Relaxed structures from a DFT study of these cases:
- a single W adatom on monolayer WSe2
- a 2-atom W cluster on monolayer WSe2
- a 3-atom W cluster on monolayer WSe2
- a 4-atom W cluster on monolayer WSe2
- a 5-atom W cluster on monolayer WSe2
- a 6-atom W cluster on monolayer WSe2

They can include metastable forms and reference structures, such as a clean host or a free molecule. Learned potentials proposed many of the starting structures, and made any amorphous part.

A slab (Se32W19, net moment 2 μB), relaxed in r2SCAN+rVV10:
51
Lattice="13.1976 0 0 6.5988 11.4295 0 0 0 21.8" pbc="T T F"
Se 1.652 0.952 1.992
Se 4.944 0.952 1.994
Se 8.25 0.963 2.002
Se 11.547 0.967 2.004
Se 3.3 3.804 1.987
Se 6.598 3.8 1.984
Se 9.902 3.829 2.039
Se 13.198 3.795 1.983
Se 4.948 6.669 1.981
Se 8.265 6.652 2.022
Se 11.536 6.652 2.021
Se 14.851 6.669 1.977
Se 6.595 9.529 1.986
Se 9.901 9.537 1.974
Se 13.191 9.521 1.994
Se 16.496 9.53 1.999
W 3.299 5.714 3.647
W 13.227 5.685 3.644
W 8.271 8.599 3.636
W 0.003 0.004 3.658
W 6.595 0.001 3.657
W 9.899 0.008 3.666
W 1.65 2.856 3.659
W 4.949 2.857 3.659
W 8.227 2.867 3.673
W 11.573 2.867 3.675
W 6.573 5.69 3.653
W 9.904 5.718 3.711
W 4.952 8.567 3.657
W 11.515 8.584 3.653
W 14.844 8.565 3.657
W 9.893 11.427 3.662
Se 8.238 0.946 5.329
Se 11.556 0.948 5.33
Se 1.651 0.956 5.328
Se 4.946 0.952 5.324
Se 3.299 3.811 5.319
Se 6.583 3.808 5.344
Se 13.218 3.813 5.345
Se 4.934 6.663 5.321
Se 14.86 6.661 5.319
Se 6.606 9.526 5.317
Se 13.192 9.528 5.317
Se 16.495 9.522 5.32
Se 9.89 3.756 5.389
Se 8.154 6.703 5.358
Se 11.661 6.705 5.379
Se 9.89 9.51 5.361
W 9.92 5.896 6.969
W 9.06 8.016 7.679
W 10.637 7.117 8.922

A slab (Se32W19), relaxed in r2SCAN+rVV10:
51
Lattice="13.1976 0 0 6.5988 11.4295 0 0 0 21.8" pbc="T T F"
Se 1.654 0.953 1.996
Se 4.944 0.952 1.998
Se 8.248 0.961 2.005
Se 11.547 0.964 2.006
Se 3.301 3.805 1.994
Se 6.6 3.802 1.988
Se 9.901 3.815 2.018
Se 13.196 3.8 1.988
Se 4.952 6.668 1.986
Se 8.27 6.658 2.023
Se 11.544 6.658 2.016
Se 14.851 6.667 1.984
Se 6.593 9.531 1.981
Se 9.901 9.543 1.965
Se 13.192 9.522 1.996
Se 16.497 9.529 2.001
W 8.27 8.613 3.632
W 11.504 8.592 3.646
W 0.006 0 3.658
W 6.593 0.001 3.66
W 9.899 0.005 3.667
W 4.952 2.856 3.662
W 8.234 2.871 3.672
W 11.56 2.869 3.676
W 14.845 2.857 3.662
W 3.301 5.715 3.652
W 6.579 5.693 3.657
W 9.913 5.692 3.688
W 13.225 5.691 3.654
W 4.956 8.567 3.659
W 14.846 8.564 3.659
W 9.894 11.422 3.667
Se 8.239 0.948 5.328
Se 11.558 0.947 5.329
Se 1.65 0.955 5.329
Se 4.946 0.951 5.328
Se 3.3 3.81 5.321
Se 6.587 3.811 5.345
Se 13.21 3.812 5.345
Se 4.941 6.664 5.324
Se 11.621 6.696 5.35
Se 14.861 6.664 5.324
Se 6.609 9.525 5.32
Se 13.187 9.524 5.313
Se 16.498 9.522 5.322
Se 9.89 3.757 5.386
Se 8.17 6.711 5.363
Se 9.883 9.506 5.361
W 9.92 5.863 7.014
W 8.909 7.904 7.77
W 10.277 6.833 9.133

A slab (Se32W19, net moment 2 μB), relaxed in PBEsol:
51
Lattice="13.0828 0 0 6.5414 11.33 0 0 0 21.6103" pbc="T T F"
Se 11.447 0.949 1.94
Se 8.181 6.607 1.94
Se 14.714 6.607 1.94
Se 1.636 0.947 1.961
Se 4.906 0.944 1.97
Se 8.177 0.946 1.961
Se 3.269 3.775 1.961
Se 6.543 3.775 1.961
Se 9.812 3.777 1.959
Se 13.083 3.777 1.959
Se 4.906 6.604 1.962
Se 11.447 6.609 1.959
Se 6.546 9.444 1.962
Se 9.814 9.441 1.961
Se 13.081 9.441 1.961
Se 16.349 9.444 1.962
W 9.829 0.021 3.627
W 13.066 0.021 3.627
W 4.906 2.838 3.639
W 8.18 2.834 3.635
W 11.447 2.827 3.63
W 14.715 2.834 3.635
W 6.568 5.669 3.627
W 9.807 5.668 3.63
W 13.088 5.668 3.63
W 16.327 5.669 3.627
W 4.906 8.497 3.629
W 8.187 8.472 3.627
W 11.447 8.493 3.635
W 14.708 8.472 3.627
W 9.807 11.327 3.639
W 13.087 11.327 3.639
Se 1.629 0.947 5.309
Se 4.906 0.944 5.309
Se 8.183 0.946 5.309
Se 11.447 0.948 5.328
Se 3.266 3.781 5.309
Se 6.547 3.781 5.309
Se 9.817 3.78 5.305
Se 13.077 3.78 5.305
Se 4.906 6.605 5.297
Se 8.18 6.607 5.328
Se 11.447 6.603 5.305
Se 14.715 6.607 5.328
Se 6.545 9.444 5.297
Se 9.811 9.435 5.309
Se 13.084 9.435 5.309
Se 16.35 9.444 5.297
W 4.907 7.179 7.83
W 6.041 9.161 7.828
W 16.841 9.152 7.83

A slab (Se32W19, net moment 2 μB), relaxed in rev-vdW-DF2:
51
Lattice="13.2181 0 0 6.609 11.4472 0 0 0 21.8338" pbc="T T F"
Se 1.653 0.957 1.99
Se 4.957 0.954 2
Se 8.261 0.957 1.99
Se 11.566 0.959 1.971
Se 3.303 3.814 1.99
Se 6.611 3.814 1.99
Se 9.914 3.816 1.988
Se 13.218 3.816 1.988
Se 4.957 6.673 1.991
Se 8.266 6.675 1.971
Se 11.566 6.678 1.988
Se 14.866 6.675 1.971
Se 6.613 9.542 1.991
Se 9.916 9.538 1.99
Se 13.216 9.539 1.99
Se 16.518 9.542 1.991
W 9.929 0.021 3.664
W 13.203 0.021 3.664
W 4.957 2.867 3.677
W 8.265 2.864 3.673
W 11.566 2.858 3.667
W 14.867 2.864 3.673
W 6.635 5.726 3.664
W 9.911 5.725 3.667
W 13.221 5.725 3.667
W 16.497 5.726 3.664
W 4.957 8.585 3.667
W 8.272 8.562 3.664
W 11.566 8.582 3.673
W 14.86 8.562 3.664
W 9.909 11.444 3.677
W 13.223 11.444 3.677
Se 4.957 6.673 5.343
Se 6.613 9.542 5.343
Se 16.519 9.541 5.343
Se 1.647 0.957 5.356
Se 4.957 0.954 5.355
Se 8.267 0.956 5.356
Se 11.566 0.96 5.37
Se 3.299 3.82 5.356
Se 6.614 3.819 5.356
Se 9.918 3.818 5.352
Se 13.214 3.818 5.352
Se 8.267 6.675 5.37
Se 11.566 6.672 5.352
Se 14.865 6.674 5.37
Se 9.913 9.533 5.356
Se 13.219 9.533 5.356
W 4.958 7.26 7.923
W 17.023 9.243 7.923
W 6.099 9.251 7.922

A slab (Se32W19, net moment 2 μB), relaxed in PBEsol:
51
Lattice="13.0828 0 0 6.5414 11.33 0 0 0 21.6103" pbc="T T F"
Se 3.27 3.767 1.945
Se 6.544 3.764 1.94
Se 13.082 3.763 1.942
Se 4.905 6.612 1.937
Se 14.718 6.61 1.937
Se 6.54 9.447 1.944
Se 9.817 9.452 1.935
Se 1.641 0.941 1.955
Se 4.897 0.938 1.957
Se 8.178 0.956 1.963
Se 11.447 0.961 1.965
Se 9.814 3.803 1.996
Se 8.2 6.594 1.982
Se 11.435 6.596 1.986
Se 13.075 9.437 1.956
Se 16.353 9.449 1.959
W 0.004 0.002 3.625
W 6.537 0.001 3.625
W 9.813 0.008 3.634
W 1.634 2.832 3.626
W 4.907 2.832 3.624
W 8.157 2.846 3.641
W 11.468 2.849 3.642
W 6.516 5.637 3.614
W 13.112 5.632 3.615
W 3.27 5.662 3.609
W 4.912 8.492 3.623
W 8.197 8.525 3.606
W 11.415 8.511 3.627
W 14.716 8.49 3.624
W 9.806 11.321 3.636
W 9.818 5.668 3.683
Se 1.634 0.948 5.305
Se 4.903 0.946 5.3
Se 8.167 0.939 5.303
Se 11.457 0.943 5.305
Se 3.271 3.778 5.292
Se 6.526 3.778 5.319
Se 13.1 3.778 5.324
Se 4.891 6.602 5.291
Se 8.073 6.645 5.325
Se 14.735 6.601 5.293
Se 6.549 9.444 5.296
Se 9.801 9.416 5.348
Se 13.082 9.446 5.294
Se 16.354 9.438 5.294
Se 9.799 3.724 5.374
Se 11.568 6.654 5.358
W 9.835 5.846 6.938
W 8.958 7.949 7.638
W 10.475 7.011 8.929

A slab (Se32W19, net moment 2 μB), relaxed in rev-vdW-DF2:
51
Lattice="13.2181 0 0 6.609 11.4472 0 0 0 21.8338" pbc="T T F"
Se 4.95 0.948 1.989
Se 1.656 0.951 1.987
Se 8.26 0.962 1.994
Se 11.567 0.97 1.996
Se 3.304 3.806 1.978
Se 6.61 3.804 1.97
Se 9.916 3.835 2.017
Se 13.219 3.8 1.969
Se 4.957 6.679 1.969
Se 8.281 6.668 2.006
Se 11.557 6.671 2.012
Se 14.873 6.679 1.968
Se 6.609 9.546 1.977
Se 9.917 9.549 1.964
Se 13.209 9.535 1.989
Se 16.521 9.546 1.99
W 13.249 5.689 3.649
W 8.284 8.615 3.648
W 0.004 0.002 3.667
W 6.604 0.001 3.667
W 9.914 0.008 3.672
W 4.959 2.861 3.664
W 8.243 2.875 3.676
W 11.586 2.882 3.679
W 14.868 2.862 3.665
W 3.305 5.721 3.65
W 6.587 5.696 3.652
W 9.919 5.72 3.706
W 4.962 8.581 3.661
W 11.529 8.604 3.669
W 14.868 8.577 3.665
W 9.908 11.436 3.673
Se 4.952 0.954 5.349
Se 3.305 3.816 5.34
Se 4.946 6.671 5.339
Se 14.884 6.668 5.341
Se 6.613 9.54 5.343
Se 13.217 9.543 5.344
Se 16.524 9.537 5.342
Se 1.653 0.957 5.352
Se 8.253 0.951 5.351
Se 11.573 0.956 5.351
Se 6.596 3.817 5.364
Se 9.897 3.771 5.414
Se 13.234 3.819 5.37
Se 8.181 6.708 5.358
Se 11.667 6.712 5.388
Se 9.9 9.519 5.399
W 9.959 5.917 7.058
W 9.085 7.99 7.821
W 10.637 7.009 9.074

A slab (Se32W20), relaxed in r2SCAN+rVV10:
52
Lattice="13.1976 0 0 6.5988 11.4295 0 0 0 21.8" pbc="T T F"
Se 8.242 0.949 2.024
Se 1.638 0.954 2.002
Se 4.956 0.957 2.017
Se 11.53 0.951 1.999
Se 3.327 3.822 1.986
Se 6.592 3.806 2.024
Se 9.882 3.8 2.014
Se 13.179 3.82 1.976
Se 11.548 6.646 1.976
Se 4.952 6.674 2.008
Se 8.238 6.652 1.999
Se 14.852 6.67 1.997
Se 6.592 9.521 1.969
Se 9.894 9.513 2.002
Se 13.222 9.542 1.986
Se 16.505 9.524 2.008
W 14.846 2.91 3.622
W 11.592 8.544 3.623
W 8.203 8.567 3.65
W 19.769 11.393 3.65
W 3.311 0.007 3.663
W 4.939 2.854 3.687
W 8.238 2.851 3.688
W 11.551 2.859 3.663
W 3.299 5.717 3.662
W 6.591 5.717 3.679
W 9.901 5.716 3.663
W 13.193 5.712 3.654
W 4.97 8.584 3.662
W 14.849 8.571 3.662
W 13.19 11.423 3.687
W 16.495 11.422 3.679
Se 1.631 0.998 5.25
Se 9.928 9.485 5.25
Se 8.25 0.945 5.35
Se 11.553 0.954 5.33
Se 3.284 3.82 5.334
Se 6.593 3.815 5.35
Se 9.903 3.812 5.332
Se 13.201 3.811 5.327
Se 4.944 6.681 5.335
Se 8.253 6.671 5.33
Se 11.551 6.669 5.327
Se 14.844 6.665 5.323
Se 13.198 9.506 5.334
Se 16.507 9.513 5.335
Se 4.928 0.94 5.397
Se 6.664 9.562 5.421
W 1.635 1.193 7.745
W 10.096 9.392 7.746
W 3.751 0.261 7.802
W 7.983 10.326 7.821

A slab (Se32W20), relaxed in r2SCAN+rVV10:
52
Lattice="13.1976 0 0 6.5988 11.4295 0 0 0 21.8" pbc="T T F"
Se 1.636 0.94 2.012
Se 11.566 0.944 2.015
Se 4.949 0.962 2.018
Se 8.252 0.963 2.022
Se 3.303 3.783 1.982
Se 6.599 3.807 2.023
Se 9.891 3.783 1.976
Se 13.195 3.808 1.992
Se 4.945 6.679 2.002
Se 8.256 6.684 2.006
Se 11.568 6.681 1.974
Se 14.832 6.68 1.976
Se 6.599 9.536 1.962
Se 9.901 9.536 1.999
Se 13.2 9.54 2.016
Se 16.494 9.54 2.002
W 9.948 5.68 3.62
W 16.451 5.686 3.624
W 3.296 0.004 3.674
W 6.598 0.015 3.683
W 9.903 0.007 3.677
W 4.94 2.86 3.685
W 8.257 2.865 3.687
W 11.541 2.863 3.657
W 14.843 2.858 3.656
W 6.598 5.706 3.667
W 13.198 5.719 3.652
W 4.976 8.617 3.651
W 8.215 8.622 3.655
W 11.545 8.568 3.664
W 14.851 8.567 3.666
W 6.599 11.386 3.673
Se 4.899 6.666 5.249
Se 8.305 6.662 5.245
Se 1.641 0.954 5.332
Se 4.942 0.952 5.349
Se 8.257 0.954 5.35
Se 11.559 0.956 5.336
Se 3.28 3.814 5.333
Se 9.912 3.817 5.341
Se 13.196 3.81 5.318
Se 11.549 6.662 5.323
Se 14.848 6.661 5.326
Se 9.896 9.524 5.33
Se 13.198 9.524 5.328
Se 16.503 9.524 5.33
Se 6.598 3.828 5.395
Se 6.595 9.438 5.448
W 4.738 6.541 7.74
W 8.468 6.55 7.734
W 6.603 5.178 7.766
W 6.602 7.908 7.819

A slab (Se32W20, net moment 2 μB), relaxed in r2SCAN+rVV10:
52
Lattice="13.1976 0 0 6.5988 11.4295 0 0 0 21.8" pbc="T T F"
Se 1.657 0.947 2.025
Se 4.949 0.954 2.022
Se 8.264 0.975 1.967
Se 11.569 0.953 1.993
Se 3.305 3.807 2.022
Se 6.579 3.828 1.984
Se 9.911 3.816 1.979
Se 13.211 3.803 2.012
Se 4.941 6.684 2.023
Se 8.235 6.673 1.998
Se 11.549 6.655 1.979
Se 14.861 6.651 1.999
Se 6.582 9.525 2.023
Se 9.873 9.534 1.983
Se 13.185 9.5 1.964
Se 16.504 9.52 2.005
W 9.911 0.009 3.643
W 8.238 2.901 3.629
W 9.895 5.716 3.648
W 11.506 8.559 3.631
W 14.84 8.56 3.645
W 13.228 11.408 3.622
W 13.196 0.001 3.683
W 1.658 2.853 3.686
W 4.968 2.874 3.679
W 11.545 2.853 3.663
W 3.303 5.711 3.685
W 6.592 5.716 3.67
W 13.199 5.717 3.663
W 8.245 8.572 3.669
W 18.136 8.576 3.696
W 9.899 11.402 3.681
Se 1.659 0.945 5.349
Se 8.269 0.991 5.264
Se 11.54 0.955 5.338
Se 6.612 3.816 5.346
Se 9.892 3.817 5.318
Se 13.192 3.813 5.332
Se 8.252 6.665 5.327
Se 11.54 6.67 5.319
Se 14.842 6.673 5.336
Se 6.604 9.524 5.348
Se 9.898 9.506 5.345
Se 13.172 9.489 5.273
Se 5.006 0.925 5.357
Se 3.309 3.803 5.354
Se 4.951 6.664 5.353
Se 16.445 9.554 5.375
W 8.11 0.71 7.772
W 13.341 9.787 7.778
W 5.802 0.482 7.879
W 15.641 10.023 7.931

A slab (Se32W20), relaxed in r2SCAN+rVV10:
52
Lattice="13.1976 0 0 6.5988 11.4295 0 0 0 21.8" pbc="T T F"
Se 1.661 0.951 1.981
Se 4.95 0.955 2.004
Se 8.239 0.951 1.98
Se 11.548 0.958 1.982
Se 3.289 3.806 1.995
Se 6.606 3.807 1.998
Se 9.904 3.819 1.989
Se 13.189 3.817 1.988
Se 4.95 6.65 2.031
Se 8.257 6.666 2.017
Se 11.548 6.663 2.03
Se 14.842 6.665 2.018
Se 6.64 9.535 1.953
Se 9.905 9.51 2.019
Se 13.191 9.509 2.017
Se 16.46 9.533 1.953
W 8.273 2.847 3.649
W 4.945 2.883 3.649
W 18.148 8.657 3.591
W 6.608 11.427 3.637
W 16.488 11.427 3.637
W 3.293 -0.001 3.662
W 11.546 2.859 3.659
W 14.819 2.85 3.65
W 6.638 5.692 3.667
W 9.89 5.691 3.682
W 13.205 5.689 3.682
W 16.46 5.688 3.667
W 8.233 8.572 3.673
W 11.547 8.565 3.692
W 14.861 8.573 3.671
W 13.206 11.427 3.661
Se 1.638 0.947 5.317
Se 8.262 0.945 5.318
Se 11.547 0.943 5.299
Se 4.952 0.956 5.313
Se 9.899 3.787 5.34
Se 13.193 3.787 5.341
Se 11.549 6.646 5.342
Se 4.951 6.844 5.313
Se 6.587 9.546 5.316
Se 9.888 9.532 5.337
Se 13.208 9.531 5.338
Se 16.51 9.545 5.314
Se 3.277 3.758 5.357
Se 6.617 3.76 5.353
Se 8.28 6.664 5.412
Se 14.819 6.666 5.408
W 3.539 5.721 6.941
W 6.358 5.718 6.945
W 4.946 4.358 8.458
W 4.947 6.631 8.712

A slab (Se32W20, net moment 2 μB), relaxed in r2SCAN+rVV10:
52
Lattice="13.1976 0 0 6.5988 11.4295 0 0 0 21.8" pbc="T T F"
Se 1.643 0.949 2.002
Se 4.96 0.93 1.967
Se 8.275 0.963 1.983
Se 11.562 0.952 2.02
Se 3.285 3.83 1.967
Se 6.601 3.811 2.022
Se 9.891 3.805 2.022
Se 13.179 3.81 1.993
Se 4.972 6.685 1.983
Se 8.241 6.663 2.022
Se 11.534 6.659 2.011
Se 14.835 6.675 1.979
Se 6.606 9.537 2.02
Se 9.889 9.508 1.993
Se 13.199 9.51 1.979
Se 16.508 9.531 1.996
W 4.919 2.84 3.625
W 14.836 2.866 3.645
W 16.507 5.758 3.628
W 9.9 11.415 3.645
W 13.24 11.416 3.628
W 0.008 0.004 3.691
W 9.902 0 3.67
W 8.25 2.833 3.682
W 11.548 2.859 3.682
W 6.578 5.728 3.682
W 9.889 5.709 3.688
W 13.199 5.711 3.663
W 4.951 8.575 3.67
W 8.25 8.572 3.682
W 11.545 8.576 3.663
W 14.852 8.575 3.651
Se 4.973 0.915 5.268
Se 8.249 0.934 5.345
Se 11.545 0.952 5.348
Se 3.279 3.849 5.268
Se 13.206 3.813 5.339
Se 4.933 6.677 5.345
Se 11.553 6.67 5.333
Se 14.855 6.671 5.32
Se 6.597 9.523 5.348
Se 9.905 9.53 5.339
Se 13.205 9.529 5.32
Se 16.495 9.523 5.332
Se 1.696 0.98 5.373
Se 6.546 3.779 5.364
Se 9.892 3.803 5.353
Se 8.239 6.665 5.352
W 4.812 1.207 7.775
W 3.451 3.564 7.775
W 2.512 1.451 7.929
W 5.759 3.326 7.885

A slab (Se32W20), relaxed in r2SCAN+rVV10:
52
Lattice="13.1976 0 0 6.5988 11.4295 0 0 0 21.8" pbc="T T F"
Se 1.649 0.963 1.995
Se 4.947 0.952 2.001
Se 8.258 0.963 2.015
Se 11.547 0.96 2.017
Se 3.305 3.802 1.978
Se 6.612 3.813 2.015
Se 9.905 3.814 2.029
Se 13.187 3.811 1.988
Se 4.959 6.628 1.952
Se 8.254 6.663 2.017
Se 11.544 6.658 1.988
Se 14.841 6.663 1.979
Se 6.615 9.534 2.03
Se 9.907 9.518 1.995
Se 13.194 9.534 1.978
Se 16.468 9.553 1.952
W 3.304 5.707 3.637
W 18.072 8.529 3.592
W 14.843 8.58 3.637
W 9.877 11.417 3.649
W 13.2 0.046 3.667
W 4.946 2.864 3.661
W 8.254 2.86 3.687
W 11.575 2.861 3.684
W 14.842 2.884 3.651
W 6.591 5.729 3.673
W 9.915 5.736 3.684
W 13.195 5.713 3.658
W 8.29 8.552 3.667
W 11.568 8.554 3.651
W 13.201 11.423 3.661
W 16.505 11.416 3.673
Se 8.248 0.942 5.337
Se 4.946 0.951 5.314
Se 3.299 3.824 5.32
Se 6.59 3.815 5.337
Se 9.914 3.819 5.342
Se 13.216 3.824 5.343
Se 4.924 6.667 5.316
Se 11.57 6.676 5.343
Se 14.854 6.671 5.301
Se 6.444 9.435 5.314
Se 13.21 9.518 5.32
Se 16.484 9.502 5.316
Se 1.685 0.996 5.356
Se 11.538 0.979 5.414
Se 8.267 6.645 5.414
Se 9.954 9.533 5.356
W 8.127 8.78 6.942
W 6.717 11.22 6.94
W 8.605 10.686 8.452
W 6.643 9.549 8.717

A slab (Se32W20, net moment 2 μB), relaxed in PBEsol:
52
Lattice="13.0828 0 0 6.5414 11.33 0 0 0 21.6103" pbc="T T F"
Se 4.916 0.923 1.932
Se 8.203 0.958 1.941
Se 3.258 3.796 1.932
Se 4.931 6.625 1.941
Se 14.705 6.617 1.937
Se 13.083 9.427 1.937
Se 1.628 0.94 1.959
Se 11.463 0.944 1.979
Se 6.545 3.779 1.979
Se 9.803 3.771 1.984
Se 13.064 3.777 1.952
Se 8.168 6.605 1.984
Se 11.435 6.602 1.974
Se 9.804 9.425 1.952
Se 16.363 9.447 1.956
Se 6.549 9.456 1.979
W 9.814 0 3.635
W 4.883 2.819 3.597
W 11.449 2.833 3.649
W 14.705 2.839 3.614
W 13.087 5.661 3.632
W 16.364 5.708 3.595
W 4.907 8.499 3.635
W 8.178 8.498 3.649
W 11.446 8.503 3.632
W 14.721 8.499 3.618
W 9.811 11.316 3.614
W 13.125 11.317 3.595
W 0.01 0.006 3.66
W 8.174 2.808 3.652
W 6.518 5.675 3.652
W 9.802 5.659 3.655
Se 4.929 0.907 5.242
Se 3.25 3.815 5.242
Se 8.175 0.924 5.323
Se 11.442 0.943 5.322
Se 6.489 3.747 5.347
Se 9.806 3.769 5.327
Se 13.092 3.778 5.318
Se 4.887 6.618 5.323
Se 8.167 6.608 5.327
Se 11.454 6.613 5.308
Se 14.727 6.613 5.297
Se 6.538 9.438 5.322
Se 9.818 9.449 5.318
Se 13.09 9.448 5.297
Se 16.351 9.44 5.305
Se 1.684 0.972 5.352
W 4.78 1.185 7.727
W 3.416 3.546 7.727
W 5.725 3.305 7.844
W 2.482 1.433 7.882

A slab (Se32W20, net moment 2 μB), relaxed in rev-vdW-DF2:
52
Lattice="13.2181 0 0 6.609 11.4472 0 0 0 21.8338" pbc="T T F"
Se 4.969 0.931 1.962
Se 1.645 0.95 1.989
Se 8.287 0.963 1.971
Se 11.579 0.954 2.007
Se 3.291 3.837 1.963
Se 6.612 3.818 2.008
Se 9.907 3.811 2.011
Se 13.2 3.816 1.983
Se 4.977 6.695 1.971
Se 8.254 6.675 2.011
Se 11.554 6.67 2.003
Se 14.86 6.685 1.967
Se 9.904 9.523 1.983
Se 13.22 9.526 1.967
Se 16.532 9.545 1.986
Se 6.616 9.551 2.007
W 4.933 2.848 3.634
W 16.532 5.769 3.636
W 13.262 11.433 3.636
W 0.007 0.004 3.694
W 9.916 0 3.674
W 8.261 2.836 3.686
W 11.566 2.862 3.687
W 14.857 2.868 3.653
W 6.586 5.737 3.686
W 9.903 5.718 3.692
W 13.222 5.72 3.669
W 4.958 8.588 3.674
W 8.262 8.586 3.687
W 11.565 8.591 3.669
W 14.873 8.587 3.657
W 9.912 11.433 3.653
Se 4.978 0.919 5.289
Se 3.285 3.852 5.29
Se 14.877 6.682 5.346
Se 13.225 9.542 5.346
Se 8.263 0.936 5.368
Se 1.697 0.98 5.395
Se 11.563 0.952 5.369
Se 6.559 3.787 5.388
Se 9.906 3.808 5.373
Se 13.226 3.818 5.362
Se 4.942 6.688 5.368
Se 8.251 6.675 5.373
Se 11.572 6.681 5.354
Se 6.606 9.538 5.369
Se 9.92 9.545 5.362
Se 16.52 9.538 5.352
W 4.827 1.202 7.808
W 3.455 3.578 7.808
W 5.774 3.333 7.935
W 2.518 1.453 7.979

A slab (Se32W20), relaxed in PBEsol:
52
Lattice="13.0828 0 0 6.5414 11.33 0 0 0 21.6103" pbc="T T F"
Se 3.274 3.768 1.936
Se 13.073 3.777 1.948
Se 4.916 6.565 1.907
Se 11.443 6.6 1.948
Se 14.71 6.605 1.939
Se 13.077 9.449 1.936
Se 16.32 9.472 1.907
Se 4.903 0.942 1.959
Se 11.45 0.949 1.977
Se 1.632 0.953 1.957
Se 8.188 0.956 1.973
Se 6.557 3.781 1.973
Se 9.821 3.782 1.99
Se 8.182 6.609 1.977
Se 9.818 9.435 1.957
Se 6.563 9.454 2.001
W 13.088 0.051 3.646
W 4.901 2.84 3.626
W 14.711 2.857 3.621
W 3.276 5.657 3.603
W 6.533 5.68 3.639
W 13.079 5.663 3.628
W 8.224 8.477 3.646
W 11.465 8.479 3.621
W 14.714 8.505 3.603
W 17.908 8.451 3.554
W 9.79 11.317 3.618
W 13.087 11.322 3.626
W 16.362 11.315 3.639
W 8.183 2.836 3.654
W 11.476 2.835 3.652
W 9.829 5.689 3.652
Se 4.907 0.945 5.287
Se 8.175 0.932 5.31
Se 1.682 0.992 5.341
Se 3.271 3.792 5.294
Se 6.531 3.781 5.31
Se 9.83 3.787 5.316
Se 13.102 3.789 5.322
Se 4.881 6.61 5.293
Se 11.467 6.619 5.322
Se 14.726 6.614 5.276
Se 6.375 9.345 5.274
Se 13.096 9.434 5.294
Se 16.342 9.42 5.293
Se 9.877 9.458 5.341
Se 11.428 0.975 5.393
Se 8.194 6.577 5.393
W 8.052 8.688 6.9
W 6.644 11.127 6.899
W 8.537 10.595 8.413
W 6.572 9.459 8.682

A slab (Se32W20), relaxed in rev-vdW-DF2:
52
Lattice="13.2181 0 0 6.609 11.4472 0 0 0 21.8338" pbc="T T F"
Se 4.967 6.638 1.938
Se 16.494 9.568 1.938
Se 1.652 0.964 1.985
Se 4.953 0.952 1.989
Se 8.273 0.964 2.004
Se 11.566 0.959 2.006
Se 3.308 3.807 1.965
Se 6.623 3.82 2.004
Se 9.924 3.822 2.021
Se 13.208 3.816 1.977
Se 8.266 6.675 2.006
Se 11.561 6.669 1.977
Se 14.863 6.673 1.968
Se 6.626 9.549 2.031
Se 9.922 9.534 1.985
Se 13.212 9.547 1.965
W 3.309 5.715 3.64
W 18.093 8.538 3.597
W 14.865 8.594 3.64
W 13.222 0.052 3.679
W 4.952 2.869 3.665
W 8.268 2.865 3.691
W 11.595 2.864 3.69
W 14.864 2.888 3.657
W 6.6 5.739 3.678
W 9.931 5.748 3.69
W 13.214 5.721 3.663
W 8.309 8.563 3.679
W 11.586 8.567 3.657
W 9.891 11.434 3.656
W 13.222 11.439 3.664
W 16.531 11.431 3.678
Se 4.958 0.954 5.334
Se 3.304 3.831 5.341
Se 4.929 6.674 5.34
Se 14.877 6.682 5.321
Se 6.452 9.448 5.321
Se 13.231 9.532 5.341
Se 16.506 9.517 5.34
Se 8.259 0.944 5.357
Se 1.694 1.001 5.383
Se 11.549 0.983 5.441
Se 6.6 3.819 5.357
Se 9.931 3.826 5.363
Se 13.238 3.83 5.367
Se 8.278 6.649 5.44
Se 11.588 6.687 5.367
Se 9.975 9.552 5.383
W 8.133 8.787 6.979
W 6.72 11.235 6.979
W 8.617 10.7 8.506
W 6.637 9.555 8.766

A slab (Se32W21), relaxed in r2SCAN+rVV10:
53
Lattice="13.1976 0 0 6.5988 11.4295 0 0 0 21.8" pbc="T T F"
Se 1.644 0.963 1.993
Se 4.96 0.96 2.011
Se 8.242 0.953 2.029
Se 11.535 0.959 2.001
Se 3.312 3.815 1.99
Se 6.596 3.808 2.021
Se 9.893 3.8 2.017
Se 13.191 3.811 1.993
Se 8.24 6.646 2.005
Se 11.553 6.65 1.969
Se 4.952 6.656 1.991
Se 14.851 6.668 1.993
Se 6.59 9.53 2.002
Se 9.911 9.523 1.99
Se 13.216 9.541 1.981
Se 16.497 9.532 1.998
W 14.856 2.885 3.644
W 11.588 8.546 3.627
W 8.249 8.558 3.64
W 3.302 0.014 3.651
W 13.18 0.019 3.661
W 4.936 2.862 3.675
W 8.241 2.86 3.69
W 11.551 2.853 3.674
W 3.302 5.715 3.66
W 6.58 5.716 3.675
W 9.916 5.721 3.66
W 13.193 5.717 3.653
W 4.934 8.546 3.652
W 14.846 8.575 3.655
W 13.187 11.413 3.682
W 16.502 11.427 3.678
Se 8.245 0.945 5.344
Se 1.648 0.981 5.315
Se 11.546 0.957 5.35
Se 3.29 3.823 5.339
Se 6.588 3.814 5.349
Se 9.905 3.819 5.338
Se 13.206 3.82 5.326
Se 4.938 6.668 5.342
Se 11.556 6.674 5.33
Se 14.847 6.668 5.319
Se 6.601 9.521 5.317
Se 9.927 9.497 5.257
Se 13.195 9.503 5.337
Se 16.496 9.512 5.329
Se 4.923 0.94 5.381
Se 8.264 6.684 5.368
W 9.797 9.495 7.738
W 8.449 7.393 7.82
W 7.436 9.482 7.767
W 4.168 0.369 7.873
W 1.966 0.472 7.858
